Relaxed structures from a DFT study of the aqueous cleavage of the Si-F bond of Si(OSiH3)3-F (a cluster model of fluorinated SiO2) by water (helped by NH4⁺); 3 further explicit waters

They can include metastable forms and fragments. Learned potentials proposed many of the starting structures.

The reactants' complex (1 F, 21 H, 1 N, 7 O and 4 Si atoms, charge +1, singlet), relaxed in B3LYP-D4 in a continuum of water:
34
pbc="F F F"
Si 1.158 -1.985 2.717
O 1.404 -1.882 1.089
Si 1.272 -1.514 -0.458
O -0.245 -1.678 -1.004
Si -1.574 -2.68 -0.856
O 1.807 -0.038 -0.793
Si 2.868 0.935 -1.618
F 2.185 -2.562 -1.267
O -1.385 -0.038 1.703
N 0.589 1.917 1.518
O 0.103 2.96 -1.035
O -1.185 0.804 -2.175
O -3.069 1.052 -0.166
H 2.248 -2.817 3.274
H 1.208 -0.631 3.311
H -0.148 -2.624 2.985
H -1.582 -3.281 0.495
H -2.776 -1.854 -1.08
H -1.474 -3.739 -1.886
H 4.091 0.157 -1.925
H 2.232 1.395 -2.87
H 3.198 2.081 -0.745
H -2.056 0.318 1.068
H -1.833 -0.061 2.561
H -0.132 1.165 1.657
H 0.487 2.632 2.245
H 0.445 2.353 0.573
H 1.529 1.515 1.578
H -0.529 3.695 -1.017
H -0.364 2.23 -1.505
H -1.357 0.749 -3.127
H -0.767 -0.043 -1.929
H -3.843 0.5 -0.352
H -2.502 0.974 -0.967

The products' complex (1 F, 21 H, 1 N, 7 O and 4 Si atoms, charge +1, singlet), relaxed in B3LYP-D4 in a continuum of water:
34
pbc="F F F"
Si 3.269 2.865 -0.773
O 1.751 2.297 -0.449
Si 0.835 1.032 -0.024
O 0.226 1.286 1.475
Si 0.309 2.423 2.688
O 1.734 -0.315 -0.01
Si 2.624 -1.436 0.81
F -0.501 -2.834 0.813
O -0.366 0.847 -1.098
N -0.567 -1.988 -1.879
O -1.615 -0.919 1.759
O -3.412 -1.789 -2.2
O -2.853 0.189 -0.385
H 3.149 4.307 -1.08
H 3.834 2.139 -1.935
H 4.138 2.665 0.411
H -0.448 1.877 3.834
H 1.726 2.648 3.058
H -0.298 3.691 2.222
H 2.559 -2.713 0.067
H 2.09 -1.601 2.181
H 4.03 -0.97 0.879
H -1.31 0.706 -0.808
H -3.958 -2.524 -1.877
H -1.574 -2.044 -2.134
H -0.304 -0.99 -1.822
H 0.008 -2.471 -2.576
H -0.437 -2.417 -0.944
H -0.951 -0.218 1.912
H -0.969 -2.018 1.233
H -3.563 0.842 -0.289
H -3.169 -0.479 -1.042
H -3.8 -1.54 -3.055
H -2.189 -0.547 1.039

An intermediate (1 F, 21 H, 1 N, 7 O and 4 Si atoms, charge +1, singlet), relaxed in B3LYP-D4 in a continuum of water:
34
pbc="F F F"
Si 1.302 -3.49 1.445
O 0.331 -2.251 0.95
Si 0.306 -0.617 1.178
O -0.58 0.129 2.352
Si -0.256 0.726 3.856
O 1.093 0.329 0.05
Si 2.711 0.682 -0.108
F 1.71 -0.676 2.182
O -1.239 -0.595 0.147
N -0.45 2.085 -1.661
O -2.738 1.615 0.052
O -0.772 0.575 -4.061
O -1.071 -1.515 -2.272
H 1.299 -3.61 2.922
H 0.746 -4.73 0.854
H 2.693 -3.304 0.966
H -1.508 1.35 4.345
H 0.144 -0.357 4.786
H 0.812 1.754 3.802
H 3.19 1.54 0.999
H 2.824 1.427 -1.385
H 3.516 -0.558 -0.185
H -1.824 0.212 0.165
H -1.171 -0.937 -0.806
H -1.368 2.168 -1.189
H -0.572 1.645 -2.597
H -0.015 3.008 -1.755
H 0.143 1.468 -1.072
H -3.651 1.479 -0.249
H -2.814 2.1 0.89
H -0.011 0.533 -4.663
H -1.54 0.732 -4.634
H -0.933 -0.809 -2.947
H -0.307 -2.107 -2.357

An intermediate (1 F, 21 H, 1 N, 7 O and 4 Si atoms, charge +1, singlet), relaxed in B3LYP-D4 in a continuum of water:
34
pbc="F F F"
Si 1.642 -2.004 -1.144
O 0.493 -0.889 -0.723
Si -0.643 -1.023 0.626
O 0.248 -2.277 1.259
Si 0.15 -3.258 2.577
O -0.298 0.553 1.087
Si -1.067 1.568 2.15
F -1.779 -1.148 1.952
O -1.905 -1.308 -0.451
N 2.112 1.763 0.265
O 0.385 3.338 -1.397
O 0.018 0.947 -2.413
O -2.407 0.226 -2.626
H 2.763 -2.049 -0.176
H 1.073 -3.362 -1.318
H 2.179 -1.549 -2.452
H 1.309 -4.18 2.51
H 0.228 -2.476 3.836
H -1.101 -4.055 2.569
H -2.503 1.708 1.814
H -0.399 2.882 1.987
H -0.91 1.121 3.553
H -2.752 -1.455 -0.003
H 0.271 0.246 -1.692
H 2.557 2.186 1.086
H 1.327 1.144 0.563
H -0.977 0.752 -2.605
H 2.811 1.23 -0.262
H 0.607 4.024 -2.048
H -0.352 3.699 -0.878
H 1.704 2.501 -0.339
H 0.107 1.876 -2.03
H -2.581 -0.321 -3.409
H -2.307 -0.409 -1.869
